Relaxed structures from a DFT study of interstitial Li at the In core of the Lomer edge dislocation in InP (F-43m)

They can include metastable forms and reference structures, such as a clean host or a free molecule. Learned potentials proposed many of the starting structures, and made any amorphous part.

The defect in the dipole's cell (In280LiP280, charge -1), relaxed in r2SCAN:
561
Lattice="20.6708 -20.9767 -2.0937 20.6722 20.9767 2.0832 0 0 16.707" pbc="T T T"
In 20.703 -18.76 -0.006
P 22.86 -17.255 -0.008
P 18.737 -17.196 -0.005
In 21.27 -12.768 -0.006
In 25.4 -12.806 -0.008
In 17.211 -12.653 -0.006
In 13.131 -12.458 -0.004
P 27.553 -11.356 -0.009
P 23.351 -11.259 -0.006
P 19.281 -11.201 -0.006
P 11.021 -11.101 -0.003
P 15.232 -11.103 -0.004
In 13.104 -6.993 -0.004
In 8.933 -6.921 -0.002
In 17.198 -6.831 -0.004
In 21.208 -6.74 -0.006
In 25.367 -6.734 -0.007
In 29.592 -6.661 -0.009
In 33.793 -6.661 -0.008
P 11.038 -5.54 -0.003
P 6.93 -5.427 -0.002
P 15.095 -5.413 -0.004
P 19.123 -5.222 -0.005
P 23.238 -5.223 -0.006
P 27.42 -5.177 -0.007
P 35.964 -5.177 -0.01
P 31.692 -5.075 -0.008
Li 13.01 -3.968 -0.003
In 9.61 -1.228 -0.003
In 12.347 -1.104 -0.002
In 1.558 -0.761 -0.001
In 5.703 -0.841 -0.002
In 16.325 -0.842 -0.004
In 20.482 -0.759 -0.005
In 24.691 -0.731 -0.005
In 28.953 -0.651 -0.008
In 34.432 -0.652 -0.008
In 38.694 -0.732 -0.011
P 20.23 -20.203 2.082
In 23.125 -15.782 2.081
In 19.012 -15.737 2.083
P 25.28 -14.314 2.08
P 21.116 -14.24 2.082
P 17.116 -14.082 2.083
In 19.3 -9.752 2.079
In 23.372 -9.757 2.082
In 27.553 -9.804 2.08
In 11.015 -9.707 2.088
In 15.228 -9.712 2.089
P 8.927 -8.318 2.087
P 13.124 -8.345 2.101
P 25.456 -8.256 2.081
P 17.265 -8.249 2.083
P 21.315 -8.218 2.082
P 29.618 -8.219 2.08
In 10.971 -4.141 2.144
In 7.036 -4.016 2.092
In 18.918 -3.762 2.089
In 23.026 -3.736 2.083
In 27.273 -3.659 2.082
In 36.113 -3.659 2.079
In 31.694 -3.516 2.08
P 9.053 -2.577 2.087
P 12.967 -2.596 2.057
P 5.242 -2.274 2.088
P 16.81 -2.263 2.091
P 20.888 -2.212 2.084
P 25.048 -2.203 2.083
P 38.337 -2.203 2.077
P 29.362 -2.109 2.08
P 34.022 -2.11 2.08
In 8.505 2.014 2.087
In 13.536 2.032 2.094
In 4.211 2.188 2.088
In 17.833 2.19 2.084
In 22.014 2.22 2.084
In 26.09 2.258 2.082
In 37.298 2.255 2.078
In 33.47 2.75 2.077
In 29.915 2.752 2.083
P 11.023 3.209 2.086
P 6.46 3.613 2.086
P 15.587 3.618 2.087
P 19.855 3.722 2.084
P 23.979 3.784 2.082
P 27.809 4.072 2.083
P 35.577 4.069 2.077
P 31.694 4.468 2.08
In 8.946 8.008 2.086
In 13.099 8.01 2.086
In 17.316 8.173 2.086
In 21.447 8.211 2.083
In 25.506 8.333 2.083
In 29.581 8.521 2.081
P 11.022 9.6 2.086
P 15.162 9.622 2.086
P 19.364 9.719 2.084
P 23.433 9.779 2.083
P 27.487 9.882 2.082
In 25.52 14.145 2.082
In 17.347 14.243 2.085
In 21.506 14.238 2.083
P 19.473 15.754 2.084
P 23.587 15.75 2.082
In 15.038 -4.01 2.158
In 20.703 -18.76 4.17
P 22.86 -17.256 4.169
P 18.737 -17.196 4.171
In 21.269 -12.767 4.169
In 25.4 -12.806 4.169
In 17.213 -12.654 4.172
In 13.131 -12.456 4.174
P 27.554 -11.356 4.168
P 23.352 -11.259 4.17
P 19.281 -11.198 4.168
P 11.02 -11.101 4.177
P 15.233 -11.106 4.177
In 8.934 -6.925 4.184
In 13.095 -6.929 4.181
In 17.21 -6.84 4.181
In 21.215 -6.741 4.172
In 25.37 -6.734 4.17
In 29.593 -6.661 4.168
In 33.793 -6.661 4.169
P 11.018 -5.557 4.201
P 15.118 -5.454 4.204
P 6.927 -5.432 4.179
P 19.134 -5.227 4.175
P 23.244 -5.223 4.171
P 27.422 -5.176 4.17
P 35.963 -5.177 4.167
P 31.692 -5.074 4.168
In 9.636 -1.224 4.178
In 12.376 -1.216 4.176
In 1.562 -0.761 4.176
In 5.715 -0.84 4.177
In 16.33 -0.831 4.185
In 20.483 -0.759 4.174
In 24.691 -0.731 4.172
In 28.953 -0.651 4.169
In 34.433 -0.652 4.168
In 38.696 -0.732 4.166
P 7.931 0.62 4.175
P 14.107 0.608 4.165
P 3.75 0.744 4.176
P 18.296 0.748 4.173
P 22.486 0.776 4.172
P 26.69 0.844 4.17
P 36.696 0.843 4.167
P 30.575 1.375 4.171
P 32.809 1.373 4.166
In 11.022 4.807 4.176
In 6.656 5.107 4.175
In 15.389 5.111 4.176
In 19.591 5.196 4.173
In 23.705 5.245 4.171
In 27.695 5.503 4.171
In 35.691 5.499 4.166
In 31.693 5.817 4.169
P 8.922 6.439 4.174
P 13.123 6.441 4.174
P 17.436 6.664 4.175
P 21.599 6.738 4.171
P 25.599 6.901 4.171
P 29.589 7.134 4.169
P 33.798 7.132 4.169
In 11.022 11.166 4.174
In 15.162 11.174 4.175
In 19.343 11.221 4.173
In 23.415 11.225 4.172
In 27.496 11.285 4.168
P 17.258 12.721 4.173
P 25.444 12.726 4.171
P 13.095 12.758 4.174
P 21.398 12.759 4.172
In 19.69 17.241 4.172
In 23.803 17.214 4.171
P 21.828 18.762 4.171
P 20.23 -20.203 6.258
In 23.125 -15.782 6.256
In 19.013 -15.737 6.26
P 25.281 -14.314 6.257
P 21.117 -14.24 6.258
P 17.117 -14.083 6.26
In 19.306 -9.759 6.261
In 23.375 -9.757 6.259
In 27.554 -9.805 6.257
In 11.018 -9.698 6.265
In 15.223 -9.7 6.263
P 8.918 -8.33 6.268
P 13.122 -8.333 6.265
P 17.276 -8.26 6.266
P 25.458 -8.256 6.258
P 21.318 -8.22 6.26
P 29.619 -8.218 6.256
In 11.021 -4.124 6.277
In 7.054 -4.009 6.266
In 14.988 -4.006 6.276
In 18.909 -3.76 6.263
In 23.024 -3.735 6.259
In 27.273 -3.659 6.259
In 36.114 -3.659 6.255
In 31.694 -3.516 6.257
P 9.072 -2.578 6.266
P 12.972 -2.578 6.257
P 5.249 -2.275 6.264
P 16.796 -2.276 6.264
P 20.885 -2.214 6.261
P 25.048 -2.203 6.26
P 38.338 -2.203 6.254
P 29.362 -2.109 6.257
P 34.022 -2.11 6.257
In 8.505 2.015 6.264
In 13.535 2.008 6.26
In 4.211 2.188 6.264
In 17.833 2.192 6.262
In 22.014 2.22 6.261
In 26.09 2.258 6.259
In 37.298 2.255 6.255
In 33.47 2.75 6.254
In 29.915 2.752 6.26
P 11.023 3.204 6.261
P 6.46 3.612 6.263
P 15.58 3.607 6.258
P 19.856 3.723 6.262
P 23.979 3.784 6.259
P 27.809 4.072 6.259
P 35.577 4.069 6.254
P 31.694 4.468 6.257
In 8.946 8.008 6.263
In 13.099 8.009 6.263
In 17.316 8.172 6.264
In 21.447 8.211 6.26
In 25.506 8.333 6.258
In 29.581 8.522 6.258
P 11.022 9.599 6.263
P 15.161 9.621 6.263
P 19.363 9.718 6.261
P 23.433 9.779 6.26
P 27.486 9.882 6.256
In 25.516 14.146 6.261
In 17.346 14.243 6.261
In 21.503 14.238 6.26
P 19.472 15.754 6.261
P 23.583 15.751 6.26
In 20.703 -18.76 8.347
P 22.86 -17.254 8.346
P 18.738 -17.197 8.348
In 21.272 -12.771 8.347
In 25.401 -12.806 8.345
In 17.211 -12.651 8.347
In 13.132 -12.455 8.35
P 27.555 -11.356 8.345
P 23.353 -11.26 8.347
P 19.285 -11.205 8.347
P 15.232 -11.103 8.349
In 13.096 -6.923 8.35
In 17.199 -6.831 8.349
In 21.213 -6.74 8.348
In 25.37 -6.734 8.346
In 29.593 -6.661 8.345
In 33.794 -6.66 8.345
P 15.113 -5.44 8.35
P 19.132 -5.227 8.349
P 23.243 -5.223 8.347
P 27.422 -5.176 8.347
P 35.964 -5.176 8.343
P 31.693 -5.074 8.345
In 16.326 -0.836 8.35
In 20.481 -0.758 8.348
In 24.691 -0.731 8.348
In 28.953 -0.651 8.345
In 34.433 -0.652 8.345
In 38.696 -0.732 8.342
P 18.293 0.744 8.349
P 22.486 0.776 8.349
P 26.69 0.844 8.347
P 36.696 0.843 8.344
P 30.575 1.375 8.348
P 32.808 1.373 8.343
In 15.384 5.101 8.35
In 19.59 5.198 8.35
In 23.704 5.245 8.347
In 27.694 5.503 8.348
In 35.691 5.5 8.342
In 31.693 5.818 8.345
P 21.599 6.738 8.348
P 25.598 6.9 8.347
P 29.588 7.133 8.346
P 33.798 7.132 8.345
In 19.342 11.222 8.349
In 23.413 11.224 8.349
In 27.49 11.279 8.348
P 17.258 12.721 8.35
P 25.441 12.725 8.348
P 21.397 12.759 8.349
In 19.693 17.242 8.349
In 23.809 17.216 8.348
P 21.831 18.762 8.348
P 11.021 -11.102 8.351
In 8.942 -6.918 8.351
P 11.022 -5.547 8.351
P 6.929 -5.431 8.352
In 9.651 -1.214 8.35
In 12.391 -1.218 8.351
In 1.563 -0.761 8.353
In 5.717 -0.84 8.351
P 7.931 0.62 8.351
P 14.111 0.617 8.35
P 3.751 0.743 8.352
In 11.023 4.803 8.351
In 6.657 5.106 8.351
P 8.923 6.438 8.351
P 13.122 6.439 8.35
P 17.431 6.659 8.35
In 11.023 11.165 8.351
In 15.162 11.174 8.351
P 13.095 12.758 8.351
P 20.229 -20.202 10.435
In 23.125 -15.782 10.435
In 19.012 -15.737 10.436
P 25.28 -14.314 10.434
P 21.116 -14.24 10.438
P 17.117 -14.083 10.435
In 19.306 -9.759 10.434
In 23.375 -9.757 10.435
In 27.554 -9.805 10.433
In 11.018 -9.698 10.436
In 15.223 -9.7 10.436
P 8.918 -8.33 10.435
P 13.122 -8.333 10.435
P 17.276 -8.26 10.433
P 25.458 -8.256 10.434
P 21.318 -8.22 10.435
P 29.619 -8.219 10.433
In 11.021 -4.125 10.424
In 7.054 -4.009 10.437
In 14.988 -4.007 10.423
In 18.909 -3.76 10.434
In 23.024 -3.735 10.435
In 27.273 -3.659 10.435
In 36.114 -3.659 10.432
In 31.694 -3.516 10.434
P 9.072 -2.578 10.436
P 12.972 -2.578 10.445
P 5.249 -2.275 10.439
P 16.796 -2.276 10.436
P 20.885 -2.214 10.436
P 25.048 -2.203 10.436
P 38.338 -2.203 10.431
P 29.363 -2.109 10.434
P 34.022 -2.11 10.434
In 8.505 2.015 10.437
In 13.534 2.008 10.44
In 4.211 2.188 10.44
In 17.833 2.192 10.435
In 22.014 2.221 10.437
In 26.089 2.258 10.435
In 37.298 2.255 10.432
In 33.47 2.75 10.431
In 29.914 2.753 10.436
P 11.023 3.204 10.44
P 6.46 3.612 10.44
P 15.58 3.607 10.441
P 19.856 3.723 10.438
P 23.979 3.785 10.436
P 27.808 4.072 10.436
P 35.577 4.069 10.431
P 31.693 4.468 10.434
In 8.946 8.007 10.438
In 13.099 8.009 10.438
In 17.315 8.172 10.437
In 21.445 8.21 10.437
In 25.503 8.329 10.437
In 29.581 8.523 10.434
P 11.022 9.599 10.439
P 15.161 9.621 10.439
P 19.362 9.717 10.436
P 23.431 9.777 10.437
P 27.482 9.876 10.435
In 25.519 14.149 10.435
In 17.347 14.244 10.438
In 21.504 14.239 10.437
P 19.473 15.754 10.437
P 23.584 15.751 10.435
In 20.702 -18.76 12.523
P 22.86 -17.255 12.523
P 18.737 -17.196 12.525
In 21.269 -12.767 12.526
In 25.4 -12.805 12.522
In 17.213 -12.654 12.523
In 13.131 -12.456 12.526
P 27.554 -11.356 12.522
P 23.352 -11.259 12.524
P 19.281 -11.199 12.527
P 11.02 -11.101 12.524
P 15.233 -11.106 12.522
In 8.934 -6.925 12.519
In 13.095 -6.929 12.519
In 17.21 -6.84 12.518
In 21.215 -6.741 12.523
In 25.37 -6.734 12.523
In 29.593 -6.661 12.522
In 33.793 -6.661 12.522
P 11.018 -5.556 12.5
P 15.118 -5.454 12.495
P 6.927 -5.432 12.524
P 19.134 -5.227 12.523
P 23.244 -5.223 12.523
P 27.422 -5.176 12.524
P 35.963 -5.177 12.52
P 31.692 -5.074 12.522
In 9.636 -1.223 12.523
In 12.377 -1.216 12.526
In 1.562 -0.761 12.529
In 5.714 -0.839 12.525
In 16.33 -0.83 12.514
In 20.483 -0.758 12.523
In 24.691 -0.731 12.525
In 28.953 -0.651 12.522
In 34.433 -0.652 12.522
In 38.696 -0.732 12.519
P 7.931 0.62 12.527
P 14.107 0.608 12.536
P 3.75 0.744 12.529
P 18.296 0.748 12.524
P 22.486 0.776 12.525
P 26.69 0.844 12.523
P 36.696 0.843 12.521
P 30.574 1.375 12.525
P 32.808 1.372 12.519
In 11.022 4.807 12.525
In 6.656 5.107 12.528
In 15.389 5.111 12.524
In 19.591 5.196 12.527
In 23.705 5.245 12.525
In 27.694 5.503 12.525
In 35.691 5.5 12.519
In 31.693 5.818 12.522
P 8.922 6.439 12.527
P 13.122 6.441 12.527
P 17.436 6.664 12.526
P 21.598 6.737 12.525
P 25.598 6.901 12.527
P 29.588 7.133 12.522
P 33.798 7.132 12.521
In 11.023 11.165 12.527
In 15.162 11.174 12.527
In 19.342 11.221 12.525
In 23.413 11.225 12.524
In 27.49 11.279 12.522
P 17.258 12.721 12.526
P 25.441 12.725 12.522
P 13.095 12.758 12.527
P 21.397 12.758 12.524
In 19.693 17.242 12.525
In 23.809 17.216 12.523
P 21.831 18.762 12.524
In 15.037 -4.01 14.541
P 20.227 -20.202 14.612
In 23.125 -15.782 14.611
In 19.012 -15.737 14.614
P 25.281 -14.314 14.611
P 21.116 -14.241 14.613
P 17.117 -14.082 14.612
In 19.3 -9.752 14.616
In 23.372 -9.757 14.613
In 27.553 -9.804 14.61
In 11.015 -9.707 14.613
In 15.228 -9.712 14.61
P 8.927 -8.318 14.616
P 13.124 -8.345 14.599
P 25.456 -8.256 14.611
P 17.266 -8.249 14.615
P 21.315 -8.218 14.613
P 29.618 -8.219 14.61
In 10.971 -4.141 14.558
In 7.036 -4.015 14.611
In 18.918 -3.762 14.609
In 23.026 -3.736 14.612
In 27.273 -3.659 14.612
In 36.113 -3.66 14.609
In 31.694 -3.516 14.61
P 9.054 -2.576 14.614
P 12.966 -2.596 14.645
P 5.242 -2.273 14.614
P 16.81 -2.263 14.608
P 20.888 -2.212 14.613
P 25.048 -2.203 14.613
P 38.337 -2.203 14.607
P 29.362 -2.109 14.61
P 34.022 -2.11 14.61
In 8.504 2.014 14.614
In 13.536 2.032 14.607
In 4.211 2.188 14.617
In 17.833 2.19 14.614
In 22.014 2.22 14.614
In 26.09 2.258 14.612
In 37.298 2.254 14.609
In 33.47 2.749 14.608
In 29.914 2.753 14.613
P 11.023 3.209 14.616
P 6.46 3.613 14.617
P 15.587 3.617 14.613
P 19.855 3.722 14.616
P 23.978 3.784 14.613
P 27.808 4.072 14.613
P 35.577 4.069 14.608
P 31.693 4.468 14.61
In 8.946 8.008 14.616
In 13.099 8.01 14.615
In 17.316 8.173 14.615
In 21.447 8.212 14.613
In 25.507 8.333 14.615
In 29.581 8.522 14.61
P 11.022 9.6 14.616
P 15.162 9.622 14.616
P 19.364 9.719 14.614
P 23.433 9.779 14.614
P 27.486 9.882 14.614
In 25.516 14.147 14.61
In 17.346 14.243 14.614
In 21.503 14.238 14.613
P 19.472 15.754 14.613
P 23.583 15.751 14.611
P 7.919 0.624 16.704
P 14.129 0.644 16.704
P 3.744 0.746 16.706
P 18.29 0.741 16.702
P 22.485 0.776 16.703
P 26.69 0.844 16.7
P 36.695 0.843 16.697
P 30.575 1.375 16.702
P 32.808 1.373 16.696
In 11.023 4.809 16.704
In 6.656 5.107 16.705
In 15.388 5.111 16.703
In 19.591 5.197 16.704
In 23.705 5.245 16.702
In 27.695 5.503 16.702
In 35.691 5.499 16.696
In 31.693 5.817 16.699
P 8.922 6.44 16.704
P 13.123 6.442 16.704
P 17.435 6.664 16.704
P 21.599 6.738 16.702
P 25.599 6.901 16.703
P 29.589 7.134 16.699
P 33.798 7.132 16.698
In 11.022 11.166 16.704
In 15.163 11.174 16.704
In 19.343 11.222 16.702
In 23.415 11.225 16.702
In 27.496 11.285 16.702
P 17.258 12.721 16.703
P 25.444 12.726 16.7
P 13.095 12.758 16.704
P 21.399 12.759 16.702
In 19.69 17.241 16.702
In 23.803 17.214 16.7
P 21.828 18.762 16.701
